Relaxed crystal structures

ZnGeAsP (I212121), relaxed in r2SCAN:
{"group": "I2_12_12_1", "cell": {"a": 5.537, "b": 5.575, "c": 10.976}, "sites": [["Zn", "4c", 0, 0.25, 0.1168], ["Ge", "4c", 0, 0.25, 0.6223], ["As", "4a", 0.7534, 0, 0.25], ["P", "4b", 0.25, 0.9922, 0]]}

GaP (F-43m), relaxed in r2SCAN:
{"group": "F-43m", "cell": {"a": 5.455}, "sites": [["Ga", "4a", 0, 0, 0], ["P", "4c", 0.25, 0.25, 0.25]]}

HgIn4P4S (R3m), relaxed in r2SCAN:
{"group": "R3m", "cell": {"a": 4.173, "c": 51.253}, "sites": [["Hg", "3a", 0, 0, 0], ["In", "3a", 0, 0, 0.1973], ["In", "3a", 0, 0, 0.3975], ["In", "3a", 0, 0, 0.5968], ["In", "3a", 0, 0, 0.7974], ["P", "3a", 0, 0, 0.048], ["P", "3a", 0, 0, 0.2473], ["P", "3a", 0, 0, 0.4476], ["P", "3a", 0, 0, 0.8474], ["S", "3a", 0, 0, 0.6453]]}

CdSiP2 (I-42d), relaxed in r2SCAN:
{"group": "I-42d", "cell": {"a": 5.688, "c": 10.481}, "sites": [["Cd", "4a", 0, 0, 0], ["Si", "4b", 0, 0, 0.5], ["P", "8d", 0.296, 0.25, 0.125]]}

MgCdSn2P4 (I-4), relaxed in r2SCAN:
{"group": "I-4", "cell": {"a": 5.916, "c": 11.526}, "sites": [["Mg", "2a", 0, 0, 0], ["Cd", "2c", 0, 0.5, 0.25], ["Sn", "2b", 0, 0, 0.5], ["Sn", "2d", 0, 0.5, 0.75], ["P", "8g", 0.2444, 0.253, 0.6235]]}

ZnGeAsP (Cc), relaxed in r2SCAN:
{"group": "Cc", "cell": {"a": 7.866, "b": 7.866, "c": 6.759, "beta": 125.9}, "sites": [["Zn", "4a", 0.118, 0.8846, 0], ["Ge", "4a", 0.6315, 0.8702, -0.0001], ["P", "4a", -0.0007, 0.8719, 0.2496], ["As", "4a", 0.5018, 0.8743, 0.2501]]}
